Relaxed structures: Fm-3m HfN(100) on Cmcm ZrSi2(010)

5 cells of HfN(100) on 4 of ZrSi2(010), with [031] along [001]; the film is strained by +3.2% and +2.7% in the plane and −0.7% along its normal. The learned potential PET-MAD placed the film on the substrate, for up to three pairs of terminations. DFT then relaxed up to 6 Å on each side of the interface, with the rest of the substrate held and the rest of the film rigid, and the same atoms of each slab alone.

The interface (30 Hf, 30 N, 32 Si and 16 Zr atoms), relaxed in r2SCAN+rVV10:
108
Lattice="7.3272 0 0 0 7.3641 0 0 0 40.32" pbc="T T F"
Zr 2.744 3.681 6.932
Zr 6.407 3.681 6.932
Zr 2.744 7.363 6.932
Zr 6.407 7.363 6.932
Si 0.914 1.838 7.27
Si 4.578 1.838 7.27
Si 0.914 5.52 7.27
Si 4.578 5.52 7.27
Si 2.747 1.84 8.957
Si 6.41 1.84 8.957
Si 2.747 5.522 8.957
Si 6.41 5.522 8.957
Zr 0.915 3.68 9.865
Zr 4.578 3.68 9.865
Zr 0.915 7.362 9.865
Zr 4.578 7.362 9.865
Si 2.748 0 11.978
Si 6.411 0 11.978
Si 0.916 1.841 11.976
Si 4.58 1.841 11.976
Si 2.748 3.682 11.978
Si 6.411 3.682 11.978
Si 0.916 5.523 11.976
Si 4.58 5.523 11.976
Zr 2.748 1.841 14.115
Zr 6.411 1.841 14.115
Zr 2.748 5.523 14.115
Zr 6.411 5.523 14.115
Si 0.916 0 14.91
Si 4.58 0 14.91
Si 0.916 3.682 14.91
Si 4.58 3.682 14.91
Si 2.748 0.001 16.431
Si 2.748 3.684 16.431
Si 6.412 3.683 16.433
Si 6.412 0.001 16.456
Zr 4.562 1.834 17.248
Zr 0.908 1.86 17.247
Zr 0.934 5.534 17.247
Zr 4.588 5.507 17.248
Si 0.89 0.15 19.447
Si 2.755 1.861 19.438
Si 0.932 3.685 19.419
Si 4.566 3.684 19.418
Si 2.741 5.507 19.439
Si 4.606 7.221 19.449
Si 6.266 1.816 19.458
Si 6.559 5.556 19.459
Hf 6.412 0.008 21.639
Hf 1.927 1.488 22.065
Hf 4.938 2.862 22.06
Hf 0.558 4.521 22.058
Hf 3.568 5.9 22.065
N 4.209 0.772 22.296
N 7.174 2.232 22.296
N 2.747 3.691 22.313
N 5.648 5.154 22.296
N 1.288 6.613 22.296
N 6.411 0.011 24.379
Hf 4.232 0.725 24.403
N 2.021 1.487 24.356
Hf 7.121 2.199 24.401
N 4.942 2.963 24.353
Hf 2.747 3.693 24.398
N 0.553 4.423 24.353
Hf 5.702 5.186 24.401
N 3.475 5.898 24.356
Hf 1.262 6.661 24.403
Hf 1.997 1.466 26.649
Hf 4.962 2.94 26.648
Hf 0.532 4.446 26.648
Hf 3.497 5.922 26.649
Hf 6.412 0.012 26.667
N 4.21 0.754 26.686
N 7.15 2.225 26.686
N 2.748 3.694 26.684
N 5.672 5.162 26.686
N 1.285 6.632 26.686
N 6.411 0.011 28.909
Hf 4.213 0.748 28.909
N 2.014 1.484 28.909
Hf 7.144 2.221 28.909
N 4.945 2.957 28.909
Hf 2.747 3.694 28.909
N 0.549 4.43 28.909
Hf 5.678 5.166 28.909
N 3.48 5.903 28.909
Hf 1.282 6.639 28.909
Hf 6.414 0.011 31.142
Hf 2.018 1.484 31.142
Hf 4.949 2.957 31.142
Hf 0.552 4.43 31.142
Hf 3.483 5.903 31.142
N 4.216 0.748 31.169
N 7.146 2.221 31.169
N 2.75 3.693 31.169
N 5.681 5.166 31.169
N 1.285 6.639 31.169
Hf 4.218 0.748 33.278
Hf 7.148 2.221 33.278
Hf 2.752 3.694 33.278
Hf 5.683 5.166 33.278
Hf 1.287 6.639 33.278
N 6.417 0.012 33.454
N 2.02 1.485 33.454
N 4.951 2.958 33.454
N 0.555 4.431 33.454
N 3.486 5.903 33.454

The strained slab of Fm-3m HfN(100) alone (30 Hf and 30 N atoms), relaxed in r2SCAN+rVV10:
60
Lattice="7.3272 0 0 0 7.3641 0 0 0 25.6" pbc="T T F"
N 4.212 0.752 7.178
N 7.143 2.225 7.178
N 2.746 3.698 7.178
N 5.677 5.171 7.178
N 1.281 6.644 7.178
Hf 6.41 0.016 7.322
Hf 2.013 1.489 7.322
Hf 4.944 2.961 7.322
Hf 0.548 4.434 7.322
Hf 3.479 5.907 7.322
N 6.409 0.016 9.398
N 2.013 1.489 9.398
N 4.944 2.962 9.398
N 0.548 4.435 9.398
N 3.478 5.908 9.398
Hf 4.211 0.753 9.497
Hf 7.142 2.226 9.497
Hf 2.746 3.699 9.497
Hf 5.677 5.171 9.497
Hf 1.28 6.644 9.497
Hf 6.409 0.017 11.654
N 4.211 0.754 11.735
Hf 2.013 1.49 11.654
N 7.142 2.226 11.735
Hf 4.943 2.963 11.654
N 2.745 3.699 11.735
Hf 0.547 4.436 11.654
N 5.676 5.172 11.735
Hf 3.478 5.908 11.654
N 1.28 6.645 11.735
N 6.409 0.017 13.914
Hf 4.211 0.754 13.914
N 2.013 1.49 13.914
Hf 7.142 2.227 13.914
N 4.943 2.963 13.914
Hf 2.745 3.699 13.914
N 0.547 4.436 13.914
Hf 5.676 5.172 13.914
N 3.478 5.909 13.914
Hf 1.28 6.645 13.914
Hf 6.412 0.017 16.147
Hf 2.016 1.49 16.147
Hf 4.947 2.963 16.147
Hf 0.55 4.436 16.147
Hf 3.481 5.909 16.147
N 4.214 0.754 16.174
N 7.144 2.227 16.174
N 2.748 3.699 16.174
N 5.679 5.172 16.174
N 1.283 6.645 16.174
Hf 4.216 0.754 18.284
Hf 7.146 2.227 18.284
Hf 2.75 3.699 18.284
Hf 5.681 5.172 18.284
Hf 1.285 6.645 18.284
N 6.415 0.018 18.459
N 2.018 1.491 18.459
N 4.949 2.964 18.459
N 0.553 4.436 18.459
N 3.484 5.909 18.459

The interface (30 Hf, 30 N, 32 Si and 16 Zr atoms), relaxed in r2SCAN+rVV10:
108
Lattice="7.3272 0 0 0 7.3641 0 0 0 40.32" pbc="T T F"
Si 2.745 1.839 6.86
Si 6.409 1.839 6.86
Si 2.745 5.521 6.86
Si 6.409 5.521 6.86
Zr 0.913 3.681 7.449
Zr 4.577 3.681 7.449
Zr 0.913 7.363 7.449
Zr 4.577 7.363 7.449
Si 2.746 0.001 9.566
Si 6.41 0.001 9.566
Si 0.916 1.842 9.563
Si 4.579 1.842 9.563
Si 2.746 3.683 9.566
Si 6.41 3.683 9.566
Si 0.916 5.524 9.563
Si 4.579 5.524 9.563
Zr 2.748 1.841 11.713
Zr 6.411 1.841 11.713
Zr 2.748 5.523 11.713
Zr 6.411 5.523 11.713
Si 0.916 0 12.508
Si 4.58 0 12.508
Si 0.916 3.682 12.508
Si 4.58 3.682 12.508
Si 2.748 0 14.05
Si 6.411 0 14.05
Si 2.748 3.682 14.05
Si 6.411 3.682 14.05
Zr 0.916 1.841 14.844
Zr 4.58 1.841 14.844
Zr 0.916 5.523 14.844
Zr 4.58 5.523 14.844
Si 0.915 0.009 16.984
Si 4.579 0.008 17.004
Si 2.753 1.846 17.013
Si 6.404 1.841 17.014
Si 0.913 3.675 16.984
Si 4.577 3.677 17.005
Si 2.755 5.525 16.99
Si 6.402 5.525 16.991
Zr 2.756 0.001 19.112
Zr 6.411 0.014 19.111
Zr 2.742 3.673 19.11
Zr 6.398 3.687 19.113
Si 0.914 5.527 19.482
Si 0.913 1.844 19.874
Si 4.576 5.527 19.869
Si 4.575 1.846 20.448
Hf 6.848 1.184 22.15
Hf 2.297 2.515 22.15
Hf 5.234 4.132 22.151
Hf 0.909 5.531 22.239
Hf 3.912 6.927 22.151
N 4.572 1.848 22.347
N 1.696 0.295 22.38
N 0.122 3.402 22.38
N 3.031 4.743 22.382
N 6.115 6.321 22.381
N 6.779 1.112 24.444
N 2.366 2.586 24.444
N 5.304 4.068 24.445
N 3.841 6.995 24.445
Hf 1.676 0.382 24.52
Hf 4.573 1.85 24.508
Hf 0.141 3.317 24.521
Hf 3.109 4.759 24.521
N 0.909 5.531 24.485
Hf 6.035 6.303 24.521
Hf 6.761 1.127 26.748
Hf 2.384 2.572 26.748
Hf 5.291 4.045 26.748
Hf 3.854 7.018 26.748
N 1.639 0.366 26.785
N 4.572 1.849 26.773
N 0.178 3.333 26.785
N 3.097 4.799 26.785
Hf 0.908 5.532 26.75
N 6.047 6.265 26.785
Hf 1.641 0.377 29
N 6.77 1.113 29
Hf 4.572 1.849 29
N 2.374 2.586 29
Hf 0.175 3.322 29
N 5.305 4.059 29
Hf 3.106 4.795 29
N 0.908 5.531 29
Hf 6.037 6.268 29
N 3.839 7.004 29
Hf 6.773 1.113 31.234
Hf 2.377 2.586 31.234
Hf 5.308 4.059 31.234
Hf 0.911 5.531 31.234
Hf 3.842 7.004 31.234
N 1.644 0.376 31.261
N 4.575 1.849 31.261
N 0.178 3.322 31.261
N 3.109 4.795 31.261
N 6.04 6.268 31.261
Hf 1.646 0.376 33.37
Hf 4.577 1.849 33.37
Hf 0.18 3.322 33.37
Hf 3.111 4.795 33.37
Hf 6.042 6.268 33.37
N 6.776 1.113 33.546
N 2.379 2.586 33.546
N 5.31 4.059 33.546
N 0.914 5.532 33.546
N 3.845 7.005 33.546

The interface (30 Hf, 30 N, 32 Si and 16 Zr atoms), relaxed in r2SCAN+rVV10:
108
Lattice="7.3272 0 0 0 7.3641 0 0 0 40.32" pbc="T T F"
Si 2.749 0.001 7.01
Si 6.413 0.001 7.01
Si 0.911 1.836 7.008
Si 4.575 1.836 7.008
Si 2.749 3.683 7.01
Si 6.413 3.683 7.01
Si 0.911 5.518 7.008
Si 4.575 5.518 7.008
Zr 2.746 1.838 9.183
Zr 6.41 1.838 9.183
Zr 2.746 5.52 9.183
Zr 6.41 5.52 9.183
Si 0.915 3.68 9.925
Si 4.578 3.68 9.925
Si 0.915 7.362 9.925
Si 4.578 7.362 9.925
Si 2.748 0 11.483
Si 6.411 0 11.483
Si 2.748 3.682 11.483
Si 6.411 3.682 11.483
Zr 0.916 1.841 12.278
Zr 4.58 1.841 12.278
Zr 0.916 5.523 12.278
Zr 4.58 5.523 12.278
Si 0.916 0 14.415
Si 4.58 0 14.415
Si 2.748 1.841 14.416
Si 6.411 1.841 14.416
Si 0.916 3.682 14.415
Si 4.58 3.682 14.415
Si 2.748 5.523 14.416
Si 6.411 5.523 14.416
Zr 2.752 0.045 16.528
Zr 2.742 3.639 16.527
Zr 6.403 3.732 16.565
Zr 6.418 7.316 16.565
Si 4.632 1.821 17.372
Si 0.862 1.864 17.371
Si 1.084 5.54 17.525
Si 4.409 5.508 17.527
Si 2.747 1.843 18.83
Si 6.41 5.525 18.79
Si 6.41 1.844 19.039
Zr 1.009 0.094 19.547
Zr 4.483 3.592 19.55
Zr 0.8 3.775 19.565
Zr 4.694 7.275 19.569
Si 2.745 5.527 20.458
Hf 6.408 1.847 21.794
Hf 3.412 0.446 22.136
N 1.262 1.044 22.082
N 4.225 2.65 22.083
Hf 2.075 3.25 22.138
N 7.2 4.043 22.085
Hf 5.012 4.854 22.136
Hf 0.473 6.203 22.134
N 5.614 7.015 22.085
N 2.743 5.529 22.312
N 6.407 1.847 24.211
N 3.466 0.378 24.32
Hf 1.228 1.105 24.342
Hf 4.258 2.59 24.342
N 2.02 3.317 24.321
Hf 7.145 4 24.34
N 4.951 4.807 24.322
N 0.535 6.252 24.321
Hf 5.668 7.058 24.339
Hf 2.742 5.53 24.407
Hf 3.486 0.389 26.571
N 1.29 1.111 26.599
Hf 6.406 1.848 26.579
N 4.195 2.585 26.599
Hf 1.999 3.308 26.571
N 7.141 4.073 26.597
Hf 4.949 4.781 26.572
N 2.743 5.53 26.62
Hf 0.537 6.28 26.572
N 5.671 6.987 26.597
N 3.475 0.375 28.819
Hf 1.277 1.112 28.819
N 6.406 1.848 28.819
Hf 4.208 2.585 28.819
N 2.01 3.321 28.819
Hf 7.139 4.057 28.819
N 4.941 4.794 28.819
Hf 2.743 5.53 28.819
N 0.544 6.267 28.819
Hf 5.674 7.003 28.819
Hf 3.478 0.375 31.052
N 1.28 1.112 31.079
Hf 6.409 1.848 31.052
N 4.211 2.585 31.079
Hf 2.013 3.321 31.052
N 7.142 4.057 31.079
Hf 4.944 4.794 31.052
N 2.746 5.53 31.079
Hf 0.548 6.267 31.052
N 5.676 7.003 31.079
Hf 1.282 1.112 33.188
Hf 4.213 2.585 33.188
Hf 7.144 4.057 33.188
Hf 2.747 5.53 33.188
Hf 5.678 7.003 33.188
N 3.481 0.376 33.364
N 6.412 1.849 33.364
N 2.016 3.322 33.364
N 4.947 4.794 33.364
N 0.55 6.267 33.364
